Relaxed structures: P63/mmc Ru(10-10) on P213 FeSi(100)

5 cells of Ru(10-10) on 3 of FeSi(100), with [0001] along [010]; the film is strained by +3.1% and −2.2% in the plane and +0.2% along its normal. The learned potential PET-MAD placed the film on the substrate, for up to three pairs of terminations. DFT then relaxed up to 6 Å on each side of the interface, with the rest of the substrate held and the rest of the film rigid, and the same atoms of each slab alone.

The interface (Fe66Ru50Si66), relaxed in r2SCAN+rVV10:
182
Lattice="4.3987 0 0 0 13.196 0 0 0 48" pbc="T T F"
Si 3.885 1.784 6.849
Si 3.885 6.183 6.849
Si 3.885 10.582 6.849
Fe 1.69 2.608 6.883
Fe 1.69 7.007 6.883
Fe 1.69 11.405 6.883
Si 1.798 0.404 7.515
Si 1.798 4.802 7.515
Si 1.798 9.201 7.515
Fe 3.938 3.939 7.725
Fe 3.938 8.338 7.725
Fe 3.938 12.737 7.725
Fe 0.479 1.694 8.956
Si 2.604 2.604 8.993
Fe 0.479 6.093 8.956
Si 2.604 7.003 8.993
Fe 0.479 10.491 8.956
Si 2.604 11.401 8.993
Si 0.401 3.992 9.819
Si 0.401 8.391 9.819
Si 0.401 12.789 9.819
Fe 2.691 0.493 9.911
Fe 2.691 4.891 9.911
Fe 2.691 9.29 9.911
Fe 1.706 2.692 11.11
Fe 1.706 7.091 11.11
Fe 1.706 11.489 11.11
Si 3.991 1.797 11.207
Si 3.991 6.195 11.207
Si 3.991 10.594 11.207
Si 1.798 0.401 12.002
Si 1.798 4.8 12.002
Si 1.798 9.199 12.002
Fe 3.902 3.902 12.098
Fe 3.902 8.301 12.098
Fe 3.902 12.699 12.098
Fe 0.497 1.703 13.304
Fe 0.497 6.101 13.304
Fe 0.497 10.5 13.304
Si 2.601 2.601 13.399
Si 2.601 6.999 13.399
Si 2.601 11.398 13.399
Si 0.401 3.997 14.202
Si 0.401 8.396 14.202
Si 0.401 12.795 14.202
Fe 2.696 0.497 14.297
Fe 2.696 4.895 14.297
Fe 2.696 9.294 14.297
Fe 1.703 2.696 15.503
Fe 1.703 7.095 15.503
Fe 1.703 11.493 15.503
Si 3.997 1.798 15.598
Si 3.997 6.197 15.598
Si 3.997 10.595 15.598
Si 1.798 0.401 16.401
Si 1.798 4.8 16.401
Si 1.798 9.199 16.401
Fe 3.902 3.902 16.496
Fe 3.902 8.301 16.496
Fe 3.902 12.699 16.496
Fe 0.497 1.703 17.702
Fe 0.497 6.101 17.702
Fe 0.497 10.5 17.702
Si 2.601 2.601 17.798
Si 2.601 6.999 17.798
Si 2.601 11.398 17.798
Si 0.401 3.997 18.6
Si 0.401 8.396 18.6
Si 0.401 12.795 18.6
Fe 2.696 0.497 18.696
Fe 2.696 4.895 18.696
Fe 2.696 9.294 18.696
Fe 1.703 2.696 19.902
Fe 1.703 7.095 19.902
Fe 1.703 11.493 19.902
Si 3.997 1.798 19.997
Si 3.997 6.197 19.997
Si 3.997 10.595 19.997
Si 1.798 0.401 20.8
Si 1.798 4.8 20.8
Si 1.798 9.199 20.8
Fe 3.902 3.902 20.895
Fe 3.902 8.301 20.895
Fe 3.902 12.699 20.895
Fe 0.497 1.703 22.101
Fe 0.497 6.101 22.101
Fe 0.497 10.5 22.101
Si 2.601 2.601 22.196
Si 2.601 6.999 22.196
Si 2.601 11.398 22.196
Si 0.401 3.997 22.999
Si 0.401 8.396 22.999
Si 0.401 12.795 22.999
Fe 2.696 0.497 23.094
Fe 2.696 4.895 23.094
Fe 2.696 9.294 23.094
Fe 1.703 2.696 24.3
Fe 1.703 7.095 24.3
Fe 1.703 11.493 24.3
Si 3.997 1.798 24.396
Si 3.997 6.197 24.396
Si 3.997 10.595 24.396
Si 1.798 0.414 25.21
Si 1.785 4.791 25.2
Si 1.799 9.198 25.186
Fe 3.892 3.894 25.303
Fe 3.905 8.294 25.269
Fe 3.909 12.713 25.287
Fe 0.501 1.718 26.53
Fe 0.48 6.09 26.492
Fe 0.507 10.496 26.468
Si 2.596 6.999 26.576
Si 2.626 11.396 26.568
Si 2.592 2.623 26.662
Si 0.386 3.982 27.434
Si 0.414 8.392 27.359
Fe 2.709 9.28 27.426
Si 0.426 12.802 27.387
Fe 2.711 0.526 27.484
Fe 2.657 4.89 27.459
Fe 1.72 11.421 28.628
Fe 1.687 7.108 28.669
Si 3.944 6.192 28.806
Fe 1.64 2.665 28.85
Si 4.037 10.496 28.868
Si 3.933 1.754 29.031
Si 1.823 9.284 29.513
Si 1.874 0.241 29.56
Fe 3.829 3.994 29.65
Si 1.785 4.901 29.557
Fe 3.885 8.284 29.581
Fe 3.928 12.609 29.568
Ru 0.622 6.352 31.065
Ru 0.67 1.12 31.242
Ru 0.79 11.561 31.232
Ru 0.808 3.64 31.403
Ru 0.704 8.956 31.473
Ru 2.923 2.378 31.983
Ru 2.953 5.009 31.975
Ru 2.881 7.607 31.965
Ru 2.962 10.271 32.007
Ru 2.963 12.904 31.96
Ru 0.729 5.013 33.54
Ru 0.758 12.912 33.511
Ru 0.737 2.343 33.588
Ru 0.762 7.586 33.562
Ru 0.722 10.306 33.592
Ru 2.941 1.032 34.285
Ru 2.946 3.683 34.278
Ru 2.945 6.314 34.31
Ru 2.922 8.947 34.273
Ru 2.942 11.605 34.286
Ru 0.739 1.031 35.874
Ru 0.744 3.684 35.864
Ru 0.731 6.314 35.9
Ru 0.738 8.946 35.864
Ru 0.734 11.604 35.879
Ru 2.933 2.357 36.637
Ru 2.933 4.997 36.637
Ru 2.933 7.636 36.637
Ru 2.933 10.275 36.637
Ru 2.933 12.914 36.637
Ru 0.734 2.355 38.222
Ru 0.734 4.994 38.222
Ru 0.734 7.633 38.222
Ru 0.734 10.273 38.222
Ru 0.734 12.912 38.222
Ru 2.938 1.035 38.994
Ru 2.938 3.674 38.994
Ru 2.938 6.314 38.994
Ru 2.938 8.953 38.994
Ru 2.938 11.592 38.994
Ru 0.735 1.035 40.517
Ru 0.735 3.674 40.517
Ru 0.735 6.313 40.517
Ru 0.735 8.952 40.517
Ru 0.735 11.592 40.517
Ru 2.93 2.355 41.166
Ru 2.93 4.994 41.166
Ru 2.93 7.633 41.166
Ru 2.93 10.272 41.166
Ru 2.93 12.911 41.166

The strained slab of P63/mmc Ru(10-10) alone (Ru50), relaxed in r2SCAN+rVV10:
50
Lattice="4.3987 0 0 0 13.196 0 0 0 23.04" pbc="T T F"
Ru 0.74 1.027 6.584
Ru 0.74 3.666 6.584
Ru 0.74 6.305 6.584
Ru 0.74 8.944 6.584
Ru 0.74 11.583 6.584
Ru 2.941 2.346 7.255
Ru 2.941 4.986 7.255
Ru 2.941 7.625 7.255
Ru 2.941 10.264 7.255
Ru 2.941 12.903 7.255
Ru 0.742 2.346 8.795
Ru 0.742 4.985 8.795
Ru 0.742 7.624 8.795
Ru 0.742 10.264 8.795
Ru 0.742 12.903 8.795
Ru 2.94 1.027 9.562
Ru 2.94 3.666 9.562
Ru 2.94 6.305 9.562
Ru 2.94 8.944 9.562
Ru 2.94 11.583 9.562
Ru 0.741 1.026 11.136
Ru 0.741 3.666 11.136
Ru 0.741 6.305 11.136
Ru 0.741 8.944 11.136
Ru 0.741 11.583 11.136
Ru 2.939 2.347 11.896
Ru 2.939 4.986 11.896
Ru 2.939 7.625 11.896
Ru 2.939 10.264 11.896
Ru 2.939 12.904 11.896
Ru 0.74 2.344 13.482
Ru 0.74 4.984 13.482
Ru 0.74 7.623 13.482
Ru 0.74 10.262 13.482
Ru 0.74 12.901 13.482
Ru 2.943 1.025 14.254
Ru 2.943 3.664 14.254
Ru 2.943 6.303 14.254
Ru 2.943 8.942 14.254
Ru 2.943 11.581 14.254
Ru 0.741 1.024 15.776
Ru 0.741 3.663 15.776
Ru 0.741 6.303 15.776
Ru 0.741 8.942 15.776
Ru 0.741 11.581 15.776
Ru 2.936 2.344 16.426
Ru 2.936 4.983 16.426
Ru 2.936 7.622 16.426
Ru 2.936 10.262 16.426
Ru 2.936 12.901 16.426
